Relaxed point defects in As2Si3H6 (I213)

Each is one defect in a periodic cell, named by the atoms that it adds and removes. Nearby atoms may have rearranged, and its site needn't be the most stable one. Unless it was free, the lattice is the bulk crystal's, which may come from another functional.

One Si vacancy (As12H36Si17), relaxed in r2SCAN:
65
Lattice="0 -10.259 0 0 0 10.259 -15.3885 15.3885 -15.3885" pbc="T T T"
H -14.325 12.5 -13.19
Si -15.373 7.649 -13.14
H -14.352 8.19 -12.207
H -13.769 4.993 -11.581
H -12.31 12.282 -11.18
As -14.646 14.469 -10.618
Si -12.817 2.827 -10.038
As -9.317 0.904 -9.253
As -11.096 4.277 -9.317
H -13.25 12.158 -8.961
H -9.136 7.229 -8.204
H -13.285 6.252 -8.145
H -11.292 8.318 -8.122
Si -10.137 2.656 -7.892
Si -12.428 5.174 -7.584
Si -7.945 0.055 -7.527
Si -10.195 7.747 -7.297
H -9.045 3.289 -7.106
H -13.309 4.143 -6.972
H -7.1 1.118 -6.921
H -11.138 2.091 -6.949
H -7.119 -3.121 -6.075
As -9.37 -0.826 -5.861
As -10.961 5.983 -5.924
H -13.108 8.396 -5.83
H -15.171 6.091 -5.345
Si -7.693 -2.255 -5.011
Si -12.605 7.342 -4.911
As -4.341 -4.368 -4.246
As -5.962 -0.911 -4.129
As -14.315 5.918 -4.106
H -8.297 7.136 -3.966
H -11.984 7.993 -3.729
H -8.22 0.984 -2.972
H -4.029 1.908 -3.039
H -6.159 3.048 -3.041
Si -5.149 -2.684 -2.794
Si -2.876 -5.201 -2.59
Si -7.333 -0.064 -2.4
Si -5.084 2.497 -2.173
H -6.221 -3.263 -1.942
H -4.071 -2.161 -1.912
H -8.179 -1.126 -1.795
H -1.94 -8.258 -1.042
H -8.15 3.121 -0.931
As -4.229 -6.013 -0.831
As -5.908 0.814 -0.732
Si -2.504 -7.381 0.019
Si -7.581 2.246 0.128
As -0.774 -6.002 0.855
H -3.071 2.013 1.087
H -6.968 3.104 1.176
H -2.999 -3.998 1.853
H -7.055 -0.991 2.161
H -1.061 -1.73 2.268
Si -2.198 -5.072 2.499
H -3.134 -6.091 3.049
H -1.082 -8.337 3.057
Si -0.019 -2.402 3.089
H -3.309 -2.103 4.057
As -0.905 -4.239 4.291
Si -2.69 -2.932 5.125
H -2.151 -2.025 6.173
H -2.037 -6.276 7.078
H -1.983 -4.138 8.202
